Relaxed surfaces of CuGa3Ni4 (Im-3m)

Miller indices refer to the conventional cell with roughly a = 5.7 Å. A slab's termination, or an adsorbate's site, needn't be the most stable one. Unless it was free, the lattice is the bulk crystal's, which may come from another functional.

A (110) slab (2 Cu, 6 Ga and 8 Ni atoms), relaxed in r2SCAN with the first 8 atoms held:
16
Lattice="4.9447 0 0 -1.6482 4.6619 0 0 0 20.1959" pbc="T T F"
Ga 3.264 1.188 5.697
Ga 0.032 3.474 5.697
Ni 0.801 1.133 5.908
Ni 2.495 3.528 5.908
Ga 0 0 7.839
Ni 2.472 0 7.839
Ni -0.824 2.331 7.839
Cu 1.648 2.331 7.839
Ni 0.807 1.141 9.833
Ga 3.264 1.188 9.826
Ga 0.032 3.474 9.826
Ni 2.49 3.521 9.833
Ni 2.472 0 11.726
Ni -0.824 2.331 11.726
Cu 0 0 11.889
Ga 1.648 2.331 12.047

A (110) slab (2 Cu, 6 Ga and 8 Ni atoms), relaxed in r2SCAN with the first 8 atoms held:
16
Lattice="4.9447 0 0 -1.6482 4.6619 0 0 0 20.1959" pbc="T T F"
Ga 1.648 2.331 5.631
Cu 0 0 5.798
Ni 2.472 0 5.941
Ni -0.824 2.331 5.941
Ni 0.824 1.165 7.839
Ga 3.296 1.165 7.839
Ga 0 3.496 7.839
Ni 2.472 3.496 7.839
Ga 0 0 9.838
Ni 2.472 0 9.832
Ni -0.824 2.331 9.832
Cu 1.648 2.331 9.826
Ni 0.805 1.138 11.765
Ni 2.492 3.524 11.765
Ga 3.267 1.186 11.98
Ga 0.03 3.475 11.98

A (110) slab with H added as an adsorbate (4 Cu, 12 Ga, 1 H and 16 Ni atoms), relaxed in r2SCAN with the first 16 atoms held:
33
Lattice="3.2964 4.6619 0 -6.5929 4.6619 0 0 0 20.1959" pbc="T T F"
Ga -1.68 1.188 5.697
Ga -4.912 3.474 5.697
Ga 0.032 3.474 5.697
Ga -3.329 5.85 5.697
Ni 0.801 1.133 5.908
Ni -2.45 3.528 5.908
Ni 2.495 3.528 5.908
Ni -0.847 5.795 5.908
Ga 0 0 7.839
Cu -3.296 2.331 7.839
Ni -0.824 2.331 7.839
Cu 1.648 2.331 7.839
Ni -4.121 4.662 7.839
Ga -1.648 4.662 7.839
Ni 0.824 4.662 7.839
Ni -2.472 6.993 7.839
Ga -1.627 1.151 9.837
Ga -4.867 3.442 9.791
Ga 0.076 3.443 9.805
Ni -2.423 3.485 9.838
Ni -5.738 5.762 9.825
Ni -0.797 5.785 9.838
Ni -4.049 8.151 9.825
Ga -3.282 5.817 9.894
Ni -0.717 2.296 11.718
Ni 0.893 4.573 11.718
Ni -4.077 4.503 11.778
Ni -2.308 7.004 11.778
Cu -6.54 4.624 11.933
Cu -1.577 4.612 11.868
Ga -3.146 2.224 12.032
Ga -4.849 6.925 12.008
H -5.263 3.722 12.706

A (110) slab with H added as an adsorbate (4 Cu, 12 Ga, 1 H and 16 Ni atoms), relaxed in r2SCAN with the first 16 atoms held:
33
Lattice="3.2964 4.6619 0 -6.5929 4.6619 0 0 0 20.1959" pbc="T T F"
Ga -3.296 2.331 5.631
Ga 1.648 2.331 5.631
Cu 0 0 5.798
Cu -1.648 4.662 5.798
Ni -0.824 2.331 5.941
Ni -4.121 4.662 5.941
Ni 0.824 4.662 5.941
Ni -2.472 6.993 5.941
Ga -1.648 1.165 7.839
Ni 0.824 1.165 7.839
Ga -4.945 3.496 7.839
Ni -2.472 3.496 7.839
Ga 0 3.496 7.839
Ni 2.472 3.496 7.839
Ga -3.296 5.827 7.839
Ni -0.824 5.827 7.839
Ga -0.003 0.002 9.82
Cu -3.297 2.332 9.825
Ni -0.823 2.329 9.828
Ni -4.129 4.664 9.825
Ga -1.651 4.664 9.819
Ni 0.826 4.661 9.828
Ni -2.477 7.001 9.825
Cu 1.646 2.333 9.882
Ni 0.744 1.09 11.816
Ni -2.439 3.573 11.764
Ni 2.517 3.597 11.816
Ni -0.885 5.77 11.764
Ga -1.767 1.25 11.901
Ga -4.845 3.426 11.899
Ga 0.039 3.469 11.968
Ga -3.365 5.876 11.954
H -6.483 4.584 12.793

A (110) slab with H added as an adsorbate (4 Cu, 12 Ga, 1 H and 16 Ni atoms), relaxed in r2SCAN with the first 16 atoms held:
33
Lattice="3.2964 4.6619 0 -6.5929 4.6619 0 0 0 20.1959" pbc="T T F"
Ga -1.68 1.188 5.697
Ga -4.912 3.474 5.697
Ga 0.032 3.474 5.697
Ga -3.329 5.85 5.697
Ni 0.801 1.133 5.908
Ni -2.45 3.528 5.908
Ni 2.495 3.528 5.908
Ni -0.847 5.795 5.908
Ga 0 0 7.839
Cu -3.296 2.331 7.839
Ni -0.824 2.331 7.839
Cu 1.648 2.331 7.839
Ni -4.121 4.662 7.839
Ga -1.648 4.662 7.839
Ni 0.824 4.662 7.839
Ni -2.472 6.993 7.839
Ni -2.462 3.536 9.833
Ga 0.04 3.47 9.821
Ni -5.779 5.788 9.833
Ga -3.335 5.857 9.818
Ga 1.609 5.853 9.821
Ga -1.609 8.128 9.818
Ni -0.854 5.792 9.853
Ni -4.091 8.194 9.853
Ni -0.824 2.331 11.711
Ni 0.824 4.662 11.73
Ni -2.472 6.993 11.71
Ni -4.121 4.662 11.776
Cu 0 0 11.911
Cu -1.649 4.662 11.911
Ga -3.275 2.344 12.024
Ga 1.627 2.317 12.024
H -4.121 4.662 13.249

A (110) slab with CH3 added as an adsorbate (1 C, 4 Cu, 12 Ga, 3 H and 16 Ni atoms), relaxed in r2SCAN with the first 16 atoms held:
36
Lattice="3.2964 4.6619 0 -6.5929 4.6619 0 0 0 20.1959" pbc="T T F"
Ga -1.68 1.188 5.697
Ga -4.912 3.474 5.697
Ga 0.032 3.474 5.697
Ga -3.329 5.85 5.697
Ni 0.801 1.133 5.908
Ni -2.45 3.528 5.908
Ni 2.495 3.528 5.908
Ni -0.847 5.795 5.908
Ga 0 0 7.839
Cu -3.296 2.331 7.839
Ni -0.824 2.331 7.839
Cu 1.648 2.331 7.839
Ni -4.121 4.662 7.839
Ga -1.648 4.662 7.839
Ni 0.824 4.662 7.839
Ni -2.472 6.993 7.839
Ga -4.836 3.42 9.786
Ni -2.361 3.449 9.811
Ga 0.107 3.421 9.826
Ni -0.743 5.739 9.811
Ni -5.699 5.764 9.836
Ga -3.223 5.776 9.828
Ni -4.037 8.114 9.836
Ga -1.577 1.115 9.945
Ni -3.969 4.493 11.702
Ni -2.262 6.907 11.702
Ni -0.537 2.287 11.848
Ga -3.119 2.206 11.945
Ni 0.961 4.404 11.851
Cu -6.429 4.546 11.863
Cu -1.498 4.555 11.889
Ga -4.669 6.798 11.97
C -0.296 3.697 13.477
H -0.381 2.683 13.905
H 0.632 4.118 13.902
H -1.12 4.282 13.918
